Relaxed structures from a DFT study of the reaction GaCl(g) → GaCl* (adsorption of a growth species) on clean AlN(10-10)

They can include metastable forms and reference structures, such as a clean host or a free molecule. Learned potentials proposed many of the starting structures, and made any amorphous part.

A slab (Al48H16N48), relaxed in r2SCAN+rVV10 with the first 48 atoms held:
112
Lattice="12.4152 0 0 0 9.9456 0 0 0 22.5" pbc="T T F"
H 0 4.48 6
H 3.104 4.48 6
H 6.208 4.48 6
H 9.311 4.48 6
H 0 9.453 6
H 3.104 9.453 6
H 6.208 9.453 6
H 9.311 9.453 6
H 0 2.213 6.542
H 3.104 2.213 6.542
H 6.208 2.213 6.542
H 9.311 2.213 6.542
H 0 7.186 6.542
H 3.104 7.186 6.542
H 6.208 7.186 6.542
H 9.311 7.186 6.542
Al 0 0 7.501
Al 3.104 0 7.501
Al 6.208 0 7.501
Al 9.311 0 7.501
N 0 1.898 7.501
N 3.104 1.898 7.501
N 6.208 1.898 7.501
N 9.311 1.898 7.501
Al 0 4.973 7.501
Al 3.104 4.973 7.501
Al 6.208 4.973 7.501
Al 9.311 4.973 7.501
N 0 6.871 7.501
N 3.104 6.871 7.501
N 6.208 6.871 7.501
N 9.311 6.871 7.501
Al 1.552 2.486 8.397
Al 4.656 2.486 8.397
Al 7.76 2.486 8.397
Al 10.863 2.486 8.397
N 1.552 4.385 8.397
N 4.656 4.385 8.397
N 7.76 4.385 8.397
N 10.863 4.385 8.397
Al 1.552 7.459 8.397
Al 4.656 7.459 8.397
Al 7.76 7.459 8.397
Al 10.863 7.459 8.397
N 1.552 9.357 8.397
N 4.656 9.357 8.397
N 7.76 9.357 8.397
N 10.863 9.357 8.397
N 1.552 1.875 10.178
N 4.656 1.875 10.178
N 7.759 1.875 10.178
N 10.863 1.875 10.178
Al 1.552 4.937 10.197
Al 4.656 4.937 10.197
Al 7.759 4.937 10.197
Al 10.863 4.937 10.197
N 1.552 6.848 10.178
N 4.656 6.848 10.178
N 7.759 6.848 10.178
N 10.863 6.848 10.178
Al 1.552 9.91 10.197
Al 4.656 9.91 10.197
Al 7.76 9.91 10.197
Al 10.863 9.91 10.197
Al 0 2.481 11.046
Al 3.104 2.481 11.046
Al 6.208 2.481 11.046
Al 9.311 2.481 11.047
Al 0 7.454 11.046
Al 3.104 7.454 11.046
Al 6.208 7.454 11.046
Al 9.311 7.454 11.047
N 0 4.365 11.087
N 3.104 4.365 11.087
N 6.208 4.365 11.088
N 9.311 4.365 11.087
N 0 9.338 11.087
N 3.104 9.338 11.087
N 6.208 9.338 11.087
N 9.311 9.338 11.087
N 0 1.851 12.881
N 3.104 1.851 12.881
N 6.208 1.851 12.881
N 9.311 1.851 12.881
N 0 6.823 12.881
N 3.104 6.824 12.881
N 6.208 6.823 12.881
N 9.311 6.823 12.881
Al 0 4.923 12.959
Al 3.104 4.923 12.959
Al 6.207 4.923 12.959
Al 9.311 4.923 12.959
Al 0 9.896 12.959
Al 3.104 9.896 12.959
Al 6.208 9.896 12.959
Al 9.311 9.896 12.959
Al 1.552 2.591 13.525
Al 4.656 2.591 13.525
Al 7.759 2.591 13.525
Al 10.863 2.591 13.525
Al 1.552 7.564 13.525
Al 4.656 7.564 13.525
Al 7.759 7.564 13.525
Al 10.863 7.564 13.525
N 1.552 4.34 13.727
N 4.655 4.34 13.727
N 7.76 4.34 13.727
N 10.863 4.34 13.727
N 1.552 9.313 13.727
N 4.656 9.313 13.727
N 7.759 9.313 13.727
N 10.863 9.313 13.727

A slab (Al48ClGaH16N48), relaxed in r2SCAN+rVV10 with the first 48 atoms held:
114
Lattice="12.4152 0 0 0 9.9456 0 0 0 22.5" pbc="T T F"
H 0 4.48 6
H 3.104 4.48 6
H 6.208 4.48 6
H 9.311 4.48 6
H 0 9.453 6
H 3.104 9.453 6
H 6.208 9.453 6
H 9.311 9.453 6
H 0 2.213 6.542
H 3.104 2.213 6.542
H 6.208 2.213 6.542
H 9.311 2.213 6.542
H 0 7.186 6.542
H 3.104 7.186 6.542
H 6.208 7.186 6.542
H 9.311 7.186 6.542
Al 0 0 7.501
Al 3.104 0 7.501
Al 6.208 0 7.501
Al 9.311 0 7.501
N 0 1.898 7.501
N 3.104 1.898 7.501
N 6.208 1.898 7.501
N 9.311 1.898 7.501
Al 0 4.973 7.501
Al 3.104 4.973 7.501
Al 6.208 4.973 7.501
Al 9.311 4.973 7.501
N 0 6.871 7.501
N 3.104 6.871 7.501
N 6.208 6.871 7.501
N 9.311 6.871 7.501
Al 1.552 2.486 8.397
Al 4.656 2.486 8.397
Al 7.76 2.486 8.397
Al 10.863 2.486 8.397
N 1.552 4.385 8.397
N 4.656 4.385 8.397
N 7.76 4.385 8.397
N 10.863 4.385 8.397
Al 1.552 7.459 8.397
Al 4.656 7.459 8.397
Al 7.76 7.459 8.397
Al 10.863 7.459 8.397
N 1.552 9.357 8.397
N 4.656 9.357 8.397
N 7.76 9.357 8.397
N 10.863 9.357 8.397
N 1.554 1.873 10.181
N 4.656 1.876 10.178
N 7.757 1.874 10.181
N 10.863 1.874 10.181
Al 1.551 4.942 10.195
Al 4.656 4.941 10.194
Al 7.76 4.942 10.195
Al 10.863 4.938 10.197
N 4.656 6.846 10.172
N 1.556 6.852 10.181
N 7.755 6.852 10.181
N 10.863 6.851 10.182
Al 1.549 9.909 10.192
Al 4.656 9.914 10.183
Al 7.762 9.909 10.192
Al 10.863 9.909 10.202
Al 0.001 2.482 11.05
Al 3.106 2.491 11.046
Al 6.205 2.491 11.046
Al 9.31 2.482 11.05
N 0 4.366 11.087
N 3.102 4.37 11.082
N 6.209 4.37 11.082
N 9.311 4.366 11.087
Al 3.118 7.442 11.064
Al 6.194 7.442 11.064
Al 0.004 7.453 11.051
Al 9.307 7.453 11.051
N 0.004 9.339 11.095
N 3.111 9.333 11.075
N 6.201 9.334 11.075
N 9.308 9.339 11.095
N 0.003 1.848 12.888
N 3.11 1.844 12.881
N 6.201 1.844 12.881
N 9.308 1.848 12.888
N 0.004 6.828 12.889
N 3.117 6.838 12.882
N 6.195 6.839 12.882
N 9.307 6.828 12.889
Al 3.083 9.893 12.892
Al 6.228 9.893 12.892
Al 0.001 4.924 12.959
Al 3.102 4.937 12.952
Al 6.209 4.938 12.952
Al 9.31 4.924 12.959
Al 0.004 9.893 12.97
Al 9.308 9.894 12.971
Al 1.557 2.592 13.529
Al 4.656 2.604 13.546
Al 7.754 2.592 13.529
Al 10.863 2.59 13.53
Al 1.566 7.552 13.537
Al 7.746 7.553 13.537
Al 10.863 7.561 13.532
N 1.555 4.34 13.718
N 4.656 4.35 13.699
N 7.757 4.34 13.718
N 10.863 4.34 13.723
Al 4.656 7.449 13.744
N 1.571 9.312 13.734
N 4.656 9.31 13.708
N 7.74 9.312 13.734
N 10.863 9.311 13.735
Ga 4.66 9.878 15.597
Cl 4.658 7.209 15.944

A slab (Al48ClGaH16N48), relaxed in r2SCAN+rVV10 with the first 48 atoms held:
114
Lattice="12.4152 0 0 0 9.9456 0 0 0 22.5" pbc="T T F"
H 0 4.48 6
H 3.104 4.48 6
H 6.208 4.48 6
H 9.311 4.48 6
H 0 9.453 6
H 3.104 9.453 6
H 6.208 9.453 6
H 9.311 9.453 6
H 0 2.213 6.542
H 3.104 2.213 6.542
H 6.208 2.213 6.542
H 9.311 2.213 6.542
H 0 7.186 6.542
H 3.104 7.186 6.542
H 6.208 7.186 6.542
H 9.311 7.186 6.542
Al 0 0 7.501
Al 3.104 0 7.501
Al 6.208 0 7.501
Al 9.311 0 7.501
N 0 1.898 7.501
N 3.104 1.898 7.501
N 6.208 1.898 7.501
N 9.311 1.898 7.501
Al 0 4.973 7.501
Al 3.104 4.973 7.501
Al 6.208 4.973 7.501
Al 9.311 4.973 7.501
N 0 6.871 7.501
N 3.104 6.871 7.501
N 6.208 6.871 7.501
N 9.311 6.871 7.501
Al 1.552 2.486 8.397
Al 4.656 2.486 8.397
Al 7.76 2.486 8.397
Al 10.863 2.486 8.397
N 1.552 4.385 8.397
N 4.656 4.385 8.397
N 7.76 4.385 8.397
N 10.863 4.385 8.397
Al 1.552 7.459 8.397
Al 4.656 7.459 8.397
Al 7.76 7.459 8.397
Al 10.863 7.459 8.397
N 1.552 9.357 8.397
N 4.656 9.357 8.397
N 7.76 9.357 8.397
N 10.863 9.357 8.397
N 1.547 1.876 10.173
N 4.655 1.876 10.175
N 7.765 1.875 10.173
N 10.863 1.876 10.178
Al 1.553 4.944 10.198
Al 4.655 4.948 10.189
Al 7.759 4.944 10.197
Al 10.863 4.938 10.202
N 1.56 6.849 10.185
N 4.656 6.847 10.175
N 7.751 6.849 10.185
N 10.863 6.847 10.183
Al 1.55 9.906 10.193
Al 4.655 9.906 10.194
Al 7.762 9.906 10.192
Al 10.863 9.908 10.196
Al 3.098 2.478 11.03
Al 6.213 2.477 11.029
Al 9.313 2.481 11.046
Al 12.414 2.482 11.045
N 0.005 4.366 11.097
N 3.114 4.365 11.097
N 6.198 4.364 11.093
N 9.306 4.366 11.097
Al 0.005 7.452 11.053
Al 3.121 7.456 11.074
Al 6.19 7.457 11.073
Al 9.306 7.452 11.053
N -0.001 9.338 11.085
N 3.1 9.339 11.071
N 6.211 9.34 11.07
N 9.313 9.338 11.085
N 3.085 1.851 12.852
N 6.227 1.851 12.851
N 9.313 1.852 12.879
N 12.413 1.852 12.879
Al 3.088 4.946 12.935
Al 6.224 4.946 12.927
N 0.006 6.823 12.894
N 3.131 6.834 12.899
N 6.181 6.833 12.895
N 9.305 6.822 12.894
Al 3.103 9.885 12.932
Al 6.208 9.885 12.931
Al 0.003 4.925 12.974
Al 9.308 4.925 12.974
Al 0.001 9.892 12.955
Al 9.31 9.892 12.955
Al 4.656 2.479 13.497
Al 1.547 2.584 13.522
Al 7.763 2.584 13.522
Al 10.863 2.587 13.529
Al 1.569 7.562 13.537
Al 7.742 7.562 13.537
Al 10.863 7.564 13.532
N 1.568 4.335 13.742
N 7.741 4.336 13.743
N 10.863 4.336 13.736
N 1.554 9.315 13.714
N 7.757 9.314 13.714
N 10.863 9.314 13.723
N 4.656 9.368 13.687
N 4.658 4.283 13.762
Al 4.657 7.576 13.756
Ga 4.73 4.303 15.786
Cl 4.671 6.839 15.879
